Relaxed surfaces of AlRe3O12 (Ia-3)

Miller indices refer to the conventional cell with roughly a = 13.0 Å. A slab's termination, or an adsorbate's site, needn't be the most stable one. Unless it was free, the lattice is the bulk crystal's, which may come from another functional.

A (100) slab (8 Al, 96 O and 24 Re atoms), relaxed in r2SCAN with the first 50 atoms held:
128
Lattice="13.3656 0 0 0 13.3656 0 0 0 27.7745" pbc="T T F"
O 8.448 1.346 12.142
O 4.918 5.337 12.142
O 11.601 8.028 12.142
O 1.765 12.02 12.142
Re 0.768 0 12.366
Re 7.45 0 12.366
Re 5.915 6.683 12.366
Re 12.598 6.683 12.366
O 1.765 1.346 12.59
O 11.601 5.337 12.59
O 4.918 8.028 12.59
O 8.448 12.02 12.59
O 6.478 0.228 13.832
O 6.887 6.455 13.832
O 0.204 6.911 13.832
O 13.161 13.138 13.832
O 5.337 3.117 13.943
O 8.028 3.566 13.943
O 1.346 9.8 13.943
O 12.02 10.248 13.943
O 10.248 1.765 14.362
O 3.117 4.918 14.362
O 9.8 8.448 14.362
O 3.566 11.601 14.362
Re 6.683 3.341 14.94
Re 0 10.024 14.94
O 1.876 0.204 15.48
O 13.138 1.876 15.503
O 0.228 4.807 15.503
O 11.49 6.478 15.48
O 4.807 6.887 15.48
O 6.911 8.559 15.503
O 6.455 11.49 15.503
O 8.559 13.161 15.48
Al 0 0 15.708
Al 6.683 0 15.708
Re 10.024 0.768 15.708
Re 3.341 5.915 15.708
Al 0 6.683 15.708
Al 6.683 6.683 15.708
Re 10.024 7.45 15.708
Re 3.341 12.598 15.708
O 4.807 0.204 15.935
O 6.911 1.876 15.912
O 6.455 4.807 15.912
O 8.559 6.478 15.935
O 1.876 6.887 15.935
O 13.138 8.559 15.912
O 0.228 11.49 15.912
O 11.49 13.161 15.935
O 3.088 0.265 6.364
O 10.278 6.418 6.364
O 3.595 6.947 6.364
O 9.771 13.101 6.364
O 8.025 3.098 6.909
O 5.341 3.585 6.909
O 12.024 9.78 6.909
O 1.342 10.268 6.909
Re 6.683 3.341 7.913
Re 0 10.024 7.913
Re 3.111 0.57 8.027
Re 10.255 6.113 8.027
Re 3.572 7.253 8.027
Re 9.794 12.796 8.027
O 3.055 2.249 8.242
O 10.31 4.433 8.242
O 3.628 8.932 8.242
O 9.738 11.116 8.242
O 13.251 1.822 8.606
O 0.115 4.861 8.606
O 6.798 8.505 8.606
O 6.568 11.544 8.606
O 11.331 0.049 8.688
O 8.308 0.108 8.743
O 2.035 6.634 8.688
O 5.057 6.575 8.743
O 8.718 6.731 8.688
O 11.74 6.79 8.743
O 1.626 13.258 8.743
O 4.648 13.317 8.688
O 6.421 1.841 8.842
O 6.945 4.842 8.842
O 0.262 8.523 8.842
O 13.104 11.525 8.842
Al 13.144 0.01 9.124
Al 0.221 6.673 9.124
Al 6.904 6.693 9.124
Al 6.461 13.355 9.124
Re 0 3.341 9.546
Re 6.683 10.024 9.546
O 1.349 3.254 10.552
O 12.017 3.429 10.552
O 5.334 9.936 10.552
O 8.032 10.112 10.552
O 13.129 0.215 10.876
O 0.236 6.468 10.876
O 6.919 6.897 10.876
O 6.447 13.151 10.876
Re 0 3.341 16.498
Re 6.683 10.024 16.498
O 9.804 1.772 17.042
O 3.561 4.911 17.042
O 10.244 8.455 17.042
O 3.121 11.594 17.042
O 0.184 0.209 17.505
O 1.352 3.147 17.485
O 12.014 3.536 17.485
O 13.181 6.474 17.505
O 6.499 6.892 17.505
O 5.331 9.829 17.485
O 8.034 10.219 17.485
O 6.867 13.156 17.505
O 4.737 1.068 18.927
O 8.629 5.615 18.927
O 1.946 7.75 18.927
O 11.42 12.298 18.927
Re 6.381 0.613 19.043
Re 6.985 6.07 19.043
Re 0.302 7.295 19.043
Re 13.064 12.753 19.043
O 7.33 2.014 19.284
O 6.035 4.669 19.284
O 12.718 8.697 19.284
O 0.648 11.352 19.284
O 13.275 0.453 20.353
O 0.091 6.23 20.353
O 6.774 7.136 20.353
O 6.592 12.913 20.353

A (301) slab (12 Al, 144 O and 36 Re atoms), relaxed in r2SCAN with the first 132 atoms held:
192
Lattice="13.3656 0 0 6.6828 21.1329 0 0 0 31.5533" pbc="T T F"
O 6.887 0.377 11.47
O 11.49 14.915 11.489
Re 13.366 18.206 11.536
O 9.8 19.884 11.487
O 15.13 6.191 11.626
O 6.455 16.637 11.607
O 12.02 10.852 11.754
O 14.711 11.278 11.896
O 9.8 12.693 11.926
O 13.593 16.508 11.995
O 8.448 6.049 12.052
Re 7.45 7.396 12.264
Re 14.133 7.396 12.264
O 8.448 8.744 12.477
O 6.911 19.418 12.534
O 9.8 2.1 12.603
O 1.346 3.515 12.633
O 12.02 3.941 12.774
O 15.13 8.602 12.903
O 13.57 13.984 12.915
O 13.138 19.289 12.922
O 16.483 16.042 13.042
Re 6.683 17.72 12.993
O 18.173 21.011 13.04
O 6.887 14.416 13.059
Re 10.024 20.405 13.078
O 4.807 0.266 13.17
Al 0 0 13.321
Al 6.683 0 13.321
O 15.241 20.867 13.473
O 1.876 0.122 13.602
Re 10.024 0.728 13.564
Re 13.366 3.413 13.65
O 3.566 5.091 13.6
O 13.161 6.717 13.583
O 6.911 1.844 13.72
O 6.478 7.149 13.727
O 4.918 12.531 13.739
O 8.028 17.192 13.868
O 18.703 17.618 14.01
O 10.248 19.033 14.04
O 13.138 1.715 14.108
O 11.601 12.389 14.165
Re 5.915 13.736 14.378
Re 12.598 13.736 14.378
O 6.455 4.625 14.647
O 11.601 15.084 14.59
O 10.248 8.44 14.716
O 5.337 9.855 14.746
O 8.028 10.281 14.888
O 13.593 4.496 15.035
O 4.918 14.942 15.016
O 6.478 20.324 15.029
Re 6.683 2.927 15.106
O 10.248 1.249 15.156
Re 3.341 5.612 15.192
O 8.559 6.218 15.154
O 13.161 20.756 15.173
O 15.241 6.606 15.283
Al 6.683 6.34 15.434
Al 13.366 6.34 15.434
O 11.49 6.074 15.586
O 4.807 6.462 15.715
Re 10.024 7.068 15.677
O 16.483 11.431 15.713
O 6.887 13.057 15.696
O 13.138 8.184 15.834
Re 6.683 9.753 15.763
O 13.57 13.489 15.84
O 15.13 18.871 15.853
O 5.337 2.399 15.981
O 8.028 2.825 16.123
O 3.117 4.24 16.153
O 6.911 8.055 16.222
O 8.448 18.729 16.278
Re 7.45 20.076 16.491
Re 14.133 20.076 16.491
O 1.765 0.291 16.704
O 13.593 10.965 16.761
O 9.8 14.779 16.829
O 14.711 16.195 16.859
O 12.02 16.62 17.001
O 8.448 0.149 17.129
O 6.887 5.531 17.142
O 6.455 10.836 17.148
Re 13.366 9.267 17.219
O 13.57 5.963 17.286
O 9.8 7.589 17.269
Re 16.707 11.951 17.305
O 11.49 12.558 17.267
O 4.807 12.946 17.396
Al 6.683 12.68 17.548
Al 13.366 12.68 17.548
O 8.559 12.414 17.699
O 15.241 12.802 17.828
Re 10.024 13.408 17.79
O 16.931 17.771 17.826
O 13.161 19.397 17.809
O 6.911 14.524 17.947
Re 13.366 16.092 17.876
O 11.601 4.078 17.966
O 6.478 19.829 17.953
O 14.711 8.739 18.094
O 12.02 9.164 18.236
O 3.566 10.58 18.266
O 13.138 14.395 18.335
O 4.918 3.936 18.392
Re 5.915 5.283 18.604
Re 12.598 5.283 18.604
O 4.918 6.631 18.817
O 6.455 17.305 18.874
O 10.248 21.119 18.943
O 12.02 1.402 18.972
O 1.346 1.827 19.114
O 11.601 6.489 19.243
O 13.161 11.87 19.255
Re 6.683 15.607 19.333
O 13.593 17.175 19.262
O 6.478 12.303 19.399
O 10.248 13.928 19.382
Re 16.707 18.291 19.418
O 8.559 18.898 19.38
O 15.241 19.286 19.51
Al 6.683 19.02 19.661
Al 13.366 19.02 19.661
O 11.49 18.754 19.812
O 13.57 4.604 19.923
O 18.173 19.141 19.942
Re 10.024 19.748 19.904
Re 13.366 1.299 19.989
O 6.887 5.036 20.067
O 8.448 10.418 20.079
O 6.466 6.605 5.341
O 3.434 8.034 6.522
O 9.549 7.582 6.808
Re 6.448 6.342 7.02
O 7.725 5.309 7.455
O 4.976 5.61 7.464
O 16.15 10.467 7.596
O 5.918 12.435 7.815
O 6.591 7.941 7.924
Re 2.968 8.821 7.937
Re 10.209 7.431 8.366
O 11.786 8.364 8.43
O 14.752 8.165 8.512
O 6.718 1.145 8.727
O 10.521 5.803 8.698
O 4.249 8.671 9.176
Al 13.246 8.695 9.263
Al 6.04 8.614 9.406
O 13.522 10.443 9.444
O 10.215 13.523 9.378
O 9.081 8.04 9.508
Re 5.832 12.024 9.452
O 6.439 10.34 9.641
O 4.21 12.061 9.929
O 4.454 1.396 10.337
Re 6.159 1.537 10.291
O 13.147 13.184 10.446
O 6.742 13.264 10.379
O 12.022 18.274 10.512
O 16.889 17.094 10.567
O 14.711 18.689 10.642
O 6.593 3.144 10.67
O 15.173 14.852 10.811
O 6.362 7.704 10.851
O 13.159 8.076 10.902
Re 13.352 11.466 10.912
Re 10.003 14.067 10.965
O 8.52 15.053 11.019
O 4.793 14.706 11.201
Al 6.687 14.825 11.358
Al 13.391 14.782 11.39
Re 16.662 15.652 11.41
O 5.327 15.116 20.209
O 8.042 15.481 20.325
O 5.79 9.689 20.43
O 16.489 16.909 20.353
O 6.949 20.683 20.378
Re 6.905 10.979 20.544
O 15.605 11.938 20.764
Re 13.934 12.289 20.842
O 13.741 13.965 21.139
O 6.823 18.172 21.284
O 13.136 2.185 21.427
O 9.869 20.275 21.493
O 13.212 11.39 22.091
O 6.952 11.572 22.143
O 17.749 18.578 22.744
Re 6.05 18.21 22.918
O 6.224 16.678 23.642
O 6.793 19.384 23.903

A (310) slab (12 Al, 144 O and 36 Re atoms), relaxed in r2SCAN with the first 137 atoms held:
192
Lattice="13.3656 0 0 -6.6828 21.1329 0 0 0 31.8443" pbc="T T F"
O 8.559 10.847 11.514
O 1.765 14.375 11.487
O 3.117 4.945 11.622
Al 0 10.566 11.635
Al 6.683 10.566 11.635
O -3.117 16.188 11.649
O -1.765 6.758 11.784
O 4.807 10.286 11.757
O 12.02 1.567 11.921
O 4.918 7.184 11.926
O 1.876 10.718 11.901
O -0.204 12.418 12.013
O 6.911 17.693 12.034
O 1.346 1.425 12.347
Re 0 2.442 12.449
Re 10.024 10.324 12.364
O 6.478 12.274 12.445
O -3.566 18.741 12.5
Re 0.768 13.736 12.692
Re 7.45 13.736 12.692
Re 6.683 3.898 12.935
O 9.8 8.732 12.884
O 6.478 15.199 12.939
O 8.028 4.915 13.037
Re -3.341 17.149 13.021
O 6.911 9.779 13.35
O -0.204 15.055 13.372
O 5.337 4.773 13.463
O -0.228 10.167 13.48
O 1.876 16.755 13.483
O 4.918 20.289 13.458
O 4.807 17.187 13.627
O -1.765 20.714 13.6
O -3.117 11.285 13.735
Al 0 16.906 13.749
Al 6.683 16.906 13.749
O 9.8 1.395 13.762
O 1.765 13.098 13.898
O -4.807 16.626 13.871
O 6.911 2.513 14.018
O 1.346 7.907 14.035
O 8.448 13.524 14.04
O -1.876 17.058 14.015
O -0.228 2.9 14.147
O 0.204 18.758 14.126
O -1.346 7.765 14.46
Re 3.341 16.664 14.477
O 10.248 3.948 14.613
Re 0 8.782 14.563
O 6.887 18.614 14.558
Re -0.768 20.076 14.805
Re 5.915 20.076 14.805
Re 6.683 10.238 15.048
O 3.566 15.072 14.997
O 0.204 0.406 15.053
Re 10.024 2.356 15.134
O 5.337 11.255 15.151
O 6.887 0.262 15.485
O 6.455 16.119 15.464
O 4.807 1.962 15.596
O 1.765 5.496 15.571
O 8.028 11.113 15.576
O 0.228 16.507 15.593
O 1.876 2.394 15.74
O 8.448 5.921 15.713
O 3.117 17.625 15.848
Al 0 2.113 15.862
Al 6.683 2.113 15.862
O 3.566 7.735 15.876
O 11.49 1.833 15.984
O -1.765 19.438 16.011
O 8.559 2.265 16.128
O 6.455 8.852 16.131
O -1.346 14.246 16.148
O 6.478 3.965 16.239
O 4.918 19.863 16.153
O 0.228 9.24 16.26
Re 3.341 1.871 16.59
O 1.346 14.105 16.573
O -0.204 3.821 16.671
O 3.117 10.288 16.727
Re 0 15.121 16.676
Re 0.768 5.283 16.919
Re 7.45 5.283 16.919
O 3.117 0.279 17.111
O -0.204 6.746 17.166
Re 3.341 8.696 17.247
Re 6.683 16.578 17.161
O -5.337 17.595 17.264
O 0.228 1.326 17.577
O 6.478 6.602 17.598
O 6.455 1.714 17.706
O 8.559 8.302 17.709
O -1.765 11.836 17.685
O 5.337 17.453 17.69
O 4.918 12.261 17.826
O -1.876 8.734 17.853
O 3.566 2.832 17.962
Al 0 8.453 17.975
Al 6.683 8.453 17.975
O -3.566 14.075 17.989
O 8.448 4.645 18.124
O 1.876 8.172 18.097
O 4.807 8.605 18.241
O 6.911 15.192 18.244
O 1.765 5.07 18.266
O 1.346 20.586 18.261
O 6.887 10.305 18.352
O -0.228 15.58 18.374
Re 10.024 8.21 18.704
O -1.346 20.444 18.687
Re 6.683 0.328 18.789
O 0.204 10.161 18.785
O -3.117 16.628 18.84
Re -0.768 11.623 19.032
Re 5.915 11.623 19.032
O 10.248 6.619 19.224
Re 0 1.785 19.275
O 0.204 13.085 19.279
O 12.02 2.802 19.377
Re -3.341 15.036 19.36
O -0.228 7.666 19.69
O 6.887 12.941 19.712
O 1.346 2.66 19.803
O 6.911 8.054 19.82
O 4.807 14.642 19.823
O 1.765 18.176 19.798
O 1.876 15.074 19.967
O 9.8 9.172 20.075
Al 0 14.793 20.089
Al 6.683 14.793 20.089
O 4.918 10.985 20.238
O -1.876 14.512 20.211
O 13.138 0.399 20.358
O 5.337 5.793 20.374
O -1.765 11.41 20.379
O 8.559 14.944 20.355
O 11.62 1.726 6.477
O 10.056 4.455 6.717
O 8.812 6.644 7.763
Re 11.591 2.033 8.144
Re 9.303 5.058 8.115
O -0.685 3.443 8.559
O 7.765 4.158 8.574
O 9.991 2.389 8.654
O 12.128 0.646 8.953
O 1.91 4.277 9.173
O 4.69 7.641 9.249
O 4.835 4.499 9.321
O 6.991 18.393 9.262
O 10.45 5.183 9.388
O -2.196 8.069 9.427
O 3.161 10.101 9.466
Al 0.195 4.424 9.649
O -0.052 6.179 9.648
Al 6.556 4.474 9.75
O 6.313 15.779 9.978
Re 3.339 4.024 10.218
O 6.875 6.157 10.256
Re 6.173 17.433 10.41
O 4.517 17.848 10.436
Re -1.001 7.473 10.458
Re 5.793 7.564 10.53
O 3.448 2.397 10.644
O 6.729 9.109 10.567
O 3.615 12.543 10.577
O 0.065 8.873 10.889
Re 3.362 10.914 10.937
O 6.498 3.461 11.184
O 0.196 3.85 11.317
O -1.874 10.478 11.341
O 8.472 13.933 11.36
O 6.914 0.884 20.383
Re 3.262 14.397 20.795
O -0.27 16.453 20.791
O 2.331 7.933 20.975
O 3.035 12.742 20.985
Re 6.335 6.955 21.122
Re 0.644 7.968 21.249
Re 0.765 17.885 21.155
O -0.211 19.249 21.46
O 0.262 14.002 21.72
O 0.223 9.519 21.838
O 7.673 6.185 21.851
O 5.46 7.823 22.306
O 3.461 15.071 22.323
O 0.214 6.781 22.392
O 1.77 17.558 22.495
O -2.308 14.046 23.039
Re -0.618 14.041 23.31
O -0.183 12.679 24.233
O -0.195 15.451 24.169

A (310) slab (12 Al, 144 O and 36 Re atoms), relaxed in r2SCAN with the first 137 atoms held:
192
Lattice="13.3656 0 0 -6.6828 21.1329 0 0 0 31.8443" pbc="T T F"
O 8.559 10.847 11.514
O 1.765 14.375 11.487
O 3.117 4.945 11.622
Al 0 10.566 11.635
Al 6.683 10.566 11.635
O -3.117 16.188 11.649
O -1.765 6.758 11.784
O 4.807 10.286 11.757
O 12.02 1.567 11.921
O 4.918 7.184 11.926
O 1.876 10.718 11.901
O -0.204 12.418 12.013
O 6.911 17.693 12.034
O 1.346 1.425 12.347
Re 0 2.442 12.449
Re 10.024 10.324 12.364
O 6.478 12.274 12.445
O -3.566 18.741 12.5
Re 0.768 13.736 12.692
Re 7.45 13.736 12.692
Re 6.683 3.898 12.935
O 9.8 8.732 12.884
O 6.478 15.199 12.939
O 8.028 4.915 13.037
Re -3.341 17.149 13.021
O 6.911 9.779 13.35
O -0.204 15.055 13.372
O 5.337 4.773 13.463
O -0.228 10.167 13.48
O 1.876 16.755 13.483
O 4.918 20.289 13.458
O 4.807 17.187 13.627
O -1.765 20.714 13.6
O -3.117 11.285 13.735
Al 0 16.906 13.749
Al 6.683 16.906 13.749
O 9.8 1.395 13.762
O 1.765 13.098 13.898
O -4.807 16.626 13.871
O 6.911 2.513 14.018
O 1.346 7.907 14.035
O 8.448 13.524 14.04
O -1.876 17.058 14.015
O -0.228 2.9 14.147
O 0.204 18.758 14.126
O -1.346 7.765 14.46
Re 3.341 16.664 14.477
O 10.248 3.948 14.613
Re 0 8.782 14.563
O 6.887 18.614 14.558
Re -0.768 20.076 14.805
Re 5.915 20.076 14.805
Re 6.683 10.238 15.048
O 3.566 15.072 14.997
O 0.204 0.406 15.053
Re 10.024 2.356 15.134
O 5.337 11.255 15.151
O 6.887 0.262 15.485
O 6.455 16.119 15.464
O 4.807 1.962 15.596
O 1.765 5.496 15.571
O 8.028 11.113 15.576
O 0.228 16.507 15.593
O 1.876 2.394 15.74
O 8.448 5.921 15.713
O 3.117 17.625 15.848
Al 0 2.113 15.862
Al 6.683 2.113 15.862
O 3.566 7.735 15.876
O 11.49 1.833 15.984
O -1.765 19.438 16.011
O 8.559 2.265 16.128
O 6.455 8.852 16.131
O -1.346 14.246 16.148
O 6.478 3.965 16.239
O 4.918 19.863 16.153
O 0.228 9.24 16.26
Re 3.341 1.871 16.59
O 1.346 14.105 16.573
O -0.204 3.821 16.671
O 3.117 10.288 16.727
Re 0 15.121 16.676
Re 0.768 5.283 16.919
Re 7.45 5.283 16.919
O 3.117 0.279 17.111
O -0.204 6.746 17.166
Re 3.341 8.696 17.247
Re 6.683 16.578 17.161
O -5.337 17.595 17.264
O 0.228 1.326 17.577
O 6.478 6.602 17.598
O 6.455 1.714 17.706
O 8.559 8.302 17.709
O -1.765 11.836 17.685
O 5.337 17.453 17.69
O 4.918 12.261 17.826
O -1.876 8.734 17.853
O 3.566 2.832 17.962
Al 0 8.453 17.975
Al 6.683 8.453 17.975
O -3.566 14.075 17.989
O 8.448 4.645 18.124
O 1.876 8.172 18.097
O 4.807 8.605 18.241
O 6.911 15.192 18.244
O 1.765 5.07 18.266
O 1.346 20.586 18.261
O 6.887 10.305 18.352
O -0.228 15.58 18.374
Re 10.024 8.21 18.704
O -1.346 20.444 18.687
Re 6.683 0.328 18.789
O 0.204 10.161 18.785
O -3.117 16.628 18.84
Re -0.768 11.623 19.032
Re 5.915 11.623 19.032
O 10.248 6.619 19.224
Re 0 1.785 19.275
O 0.204 13.085 19.279
O 12.02 2.802 19.377
Re -3.341 15.036 19.36
O -0.228 7.666 19.69
O 6.887 12.941 19.712
O 1.346 2.66 19.803
O 6.911 8.054 19.82
O 4.807 14.642 19.823
O 1.765 18.176 19.798
O 1.876 15.074 19.967
O 9.8 9.172 20.075
Al 0 14.793 20.089
Al 6.683 14.793 20.089
O 4.918 10.985 20.238
O -1.876 14.512 20.211
O 13.138 0.399 20.358
O 5.337 5.793 20.374
O -1.765 11.41 20.379
O 8.559 14.944 20.355
O 11.617 1.714 6.489
O 10.07 4.439 6.733
O 8.824 6.634 7.764
Re 9.311 5.05 8.125
Re 11.597 2.025 8.156
O -0.683 3.441 8.562
O 7.771 4.152 8.581
O 9.998 2.375 8.675
O 12.146 0.644 8.966
O 1.911 4.273 9.175
O 4.69 7.644 9.247
O 4.837 4.494 9.317
O 6.98 18.398 9.263
O 10.452 5.177 9.402
O -2.193 8.071 9.422
O 3.161 10.102 9.464
Al 0.198 4.426 9.65
O -0.05 6.179 9.649
Al 6.556 4.473 9.748
O 6.314 15.781 9.976
Re 3.342 4.021 10.219
O 6.873 6.156 10.254
Re 6.169 17.434 10.411
O 4.511 17.842 10.444
Re -1.001 7.474 10.458
Re 5.793 7.564 10.529
O 3.456 2.395 10.648
O 6.731 9.108 10.57
O 3.616 12.545 10.58
O 0.066 8.875 10.89
Re 3.362 10.915 10.935
O 6.498 3.461 11.185
O 0.195 3.849 11.318
O -1.875 10.48 11.342
O 8.472 13.934 11.361
O 6.914 0.881 20.385
Re 3.26 14.385 20.788
O -0.27 16.455 20.789
O 2.326 7.934 20.985
O 3.028 12.729 20.955
Re 6.33 6.959 21.122
Re 0.776 17.875 21.161
Re 0.637 7.966 21.252
O -0.187 19.243 21.491
O 0.262 14.007 21.723
O 0.212 9.515 21.843
O 7.666 6.192 21.86
O 5.449 7.828 22.299
O 3.457 15.036 22.327
O 0.205 6.776 22.391
O 1.795 17.527 22.486
O -2.304 13.897 23.044
Re -0.621 14.057 23.31
O -0.333 15.548 24.084
O -0.067 12.796 24.309

A (110) slab (8 Al, 96 O and 24 Re atoms), relaxed in r2SCAN with the first 78 atoms held:
128
Lattice="11.5749 0 0 -3.8583 10.913 0 0 0 34.6648" pbc="T T F"
O 5.9 7.83 11.659
Re 9.203 0.737 11.822
Re 1.486 6.194 11.822
O 1.558 10.901 11.985
Re -2.372 9.862 12.365
O 1.817 4.739 12.615
O 8.786 2.222 12.697
O -0.833 9.053 12.714
O 1.558 0.547 12.911
O 5.416 10.378 12.932
O 6.384 3.392 13.003
O 1.333 7.493 13.019
O 7.98 9.079 13.228
Re 5.344 0.313 13.642
O 4.121 1.453 13.888
O -1.07 6.644 13.879
O 6.883 1.02 14.168
Al 7.717 2.728 14.185
O 8.55 4.436 14.201
Al 0 8.185 14.185
O -0.263 4.004 14.481
O 1.07 9.726 14.49
Re -1.486 5.143 14.728
O 3.595 7.29 15.141
O 9.049 2.065 15.367
O 6.159 5.991 15.437
O -1.333 8.877 15.35
O 2.301 4.91 15.458
O 6.647 3.234 15.672
O 0.833 7.316 15.656
O 2.042 0.718 15.755
Re 2.372 6.507 16.005
O -1.558 5.468 16.384
Re 6.231 4.719 16.547
Re -1.486 10.176 16.547
O 5.675 8.539 16.711
Re 9.203 1.678 17.09
O -0.004 10.349 17.34
O 10.478 0.496 17.439
O 4.692 4.617 17.423
O 7.721 1.078 17.637
O 7.454 5.076 17.657
O 2.789 6.492 17.728
O -2.762 9.887 17.745
O 9.533 3.092 17.954
Re 5.344 8.498 18.367
O 1.096 1.522 18.605
O 3.862 9.271 18.614
Al 0 0 18.91
O 2.526 4.101 18.927
Al 3.858 5.456 18.91
O 5.191 6.812 18.894
O 3.854 1.642 19.207
O 6.62 9.391 19.216
Re 2.372 2.415 19.453
O -1.817 7.821 19.866
O 10.478 1.026 20.076
O 4.928 4.421 20.092
O 0.263 5.837 20.163
O -0.004 9.835 20.184
O 3.025 6.296 20.398
O -2.762 10.417 20.381
O 7.721 0.564 20.48
Re -1.486 9.235 20.73
O 2.042 2.374 21.109
Re 9.203 0.737 21.273
Re 1.486 6.194 21.273
O 9.274 5.445 21.436
Re 5.344 4.406 21.816
O 1.07 7.679 22.148
O 5.675 10.195 22.066
O 6.883 3.597 22.165
O 1.558 4.922 22.383
O 5.416 6.003 22.362
O 9.049 2.036 22.47
O -1.333 8.848 22.454
O 4.121 3.623 22.679
Re 9.203 5.77 23.093
O 2.6 2.404 6.982
O 0.406 3.872 8.212
Re 1.796 2.905 8.398
O 1.005 1.276 8.93
O 3.015 4.199 9.038
O 4.962 6.883 9.132
O 6.591 9.6 9.391
Al 0.083 0.025 9.712
Al 3.889 5.552 9.713
O 7.709 7.051 9.71
Re 6.257 7.876 9.985
O 5.921 2.284 10.44
O 2.751 6.554 10.611
O -2.657 9.881 10.595
O 8.01 0.36 10.685
O 7.748 4.29 10.692
O 4.975 4.879 10.941
O 10.765 0.913 10.969
O 0.021 5.998 11.007
Re 6.274 3.707 11.278
O 7.952 6.881 23.348
O 6.642 1.218 23.453
O -0.833 6.485 23.59
O 0.95 9.842 23.627
Al 7.725 2.742 23.732
Al 0.041 8.189 23.722
O 8.831 4.263 23.92
O 11.069 0.511 24.395
Re 2.284 10.712 24.405
O 3.607 9.673 24.566
O 6.428 3.538 24.791
O 1.344 7.426 24.788
O 8.643 1.912 25.095
O -1.015 8.716 25.094
O 4.655 5.776 25.279
O -0.329 3.102 25.36
Re 10.374 1.638 25.497
O 2.479 4.827 25.508
O 5.667 0.275 25.953
Re 5.875 4.748 25.981
O 7.847 9.171 25.959
O 1.971 0.339 26.12
Re 1.637 6.239 26.091
Re -2.08 9.558 26.255
O 7.186 5.733 26.435
O 0.149 5.718 26.732
O 10.504 1.041 27.085
O 2.545 6.961 27.331
O 5.244 3.986 27.362
O -1.693 9.082 27.847

A (110) slab (8 Al, 96 O and 24 Re atoms), relaxed in r2SCAN with the first 78 atoms held:
128
Lattice="11.5749 0 0 -3.8583 10.913 0 0 0 34.6648" pbc="T T F"
O 5.9 7.83 11.659
Re 9.203 0.737 11.822
Re 1.486 6.194 11.822
O 1.558 10.901 11.985
Re -2.372 9.862 12.365
O 1.817 4.739 12.615
O 8.786 2.222 12.697
O -0.833 9.053 12.714
O 1.558 0.547 12.911
O 5.416 10.378 12.932
O 6.384 3.392 13.003
O 1.333 7.493 13.019
O 7.98 9.079 13.228
Re 5.344 0.313 13.642
O 4.121 1.453 13.888
O -1.07 6.644 13.879
O 6.883 1.02 14.168
Al 7.717 2.728 14.185
O 8.55 4.436 14.201
Al 0 8.185 14.185
O -0.263 4.004 14.481
O 1.07 9.726 14.49
Re -1.486 5.143 14.728
O 3.595 7.29 15.141
O 9.049 2.065 15.367
O 6.159 5.991 15.437
O -1.333 8.877 15.35
O 2.301 4.91 15.458
O 6.647 3.234 15.672
O 0.833 7.316 15.656
O 2.042 0.718 15.755
Re 2.372 6.507 16.005
O -1.558 5.468 16.384
Re 6.231 4.719 16.547
Re -1.486 10.176 16.547
O 5.675 8.539 16.711
Re 9.203 1.678 17.09
O -0.004 10.349 17.34
O 10.478 0.496 17.439
O 4.692 4.617 17.423
O 7.721 1.078 17.637
O 7.454 5.076 17.657
O 2.789 6.492 17.728
O -2.762 9.887 17.745
O 9.533 3.092 17.954
Re 5.344 8.498 18.367
O 1.096 1.522 18.605
O 3.862 9.271 18.614
Al 0 0 18.91
O 2.526 4.101 18.927
Al 3.858 5.456 18.91
O 5.191 6.812 18.894
O 3.854 1.642 19.207
O 6.62 9.391 19.216
Re 2.372 2.415 19.453
O -1.817 7.821 19.866
O 10.478 1.026 20.076
O 4.928 4.421 20.092
O 0.263 5.837 20.163
O -0.004 9.835 20.184
O 3.025 6.296 20.398
O -2.762 10.417 20.381
O 7.721 0.564 20.48
Re -1.486 9.235 20.73
O 2.042 2.374 21.109
Re 9.203 0.737 21.273
Re 1.486 6.194 21.273
O 9.274 5.445 21.436
Re 5.344 4.406 21.816
O 1.07 7.679 22.148
O 5.675 10.195 22.066
O 6.883 3.597 22.165
O 1.558 4.922 22.383
O 5.416 6.003 22.362
O 9.049 2.036 22.47
O -1.333 8.848 22.454
O 4.121 3.623 22.679
Re 9.203 5.77 23.093
O 3.004 2.135 7.227
O 0.64 3.742 7.715
Re 1.923 2.819 8.351
O 0.999 1.284 8.931
O 3.005 4.2 9.052
O 4.958 6.887 9.13
O 6.592 9.601 9.39
Al 0.081 0.026 9.716
Al 3.89 5.553 9.715
O 7.706 7.047 9.707
Re 6.255 7.876 9.984
O 5.883 2.272 10.451
O 2.754 6.555 10.617
O -2.654 9.883 10.594
O 8.01 0.367 10.682
O 7.744 4.254 10.673
O 4.981 4.884 10.939
O 10.769 0.915 10.971
O 0.024 5.996 11.001
Re 6.266 3.696 11.276
O 6.647 1.217 23.45
O 7.945 6.872 23.351
O -0.838 6.493 23.595
O 0.949 9.85 23.609
Al 7.734 2.74 23.729
Al 0.038 8.195 23.716
O 8.845 4.258 23.919
O 11.094 0.601 24.304
Re 2.252 10.737 24.418
O 3.565 9.702 24.662
O 6.442 3.529 24.793
O 1.34 7.448 24.789
O 8.651 1.896 25.089
O -1.017 8.738 25.087
O 4.682 5.77 25.307
Re 10.374 1.602 25.504
O -0.357 3.086 25.548
O 2.476 4.878 25.596
O 5.567 0.341 25.931
O 1.836 0.385 25.958
Re 5.893 4.725 25.999
Re 1.661 6.321 26.137
O 7.985 9.027 26.324
Re -1.985 9.614 26.305
O 7.21 5.692 26.471
O 0.187 5.846 26.843
O 10.474 0.842 27.027
O 2.61 7.093 27.317
O 5.252 3.947 27.368
O -1.299 9.395 27.852
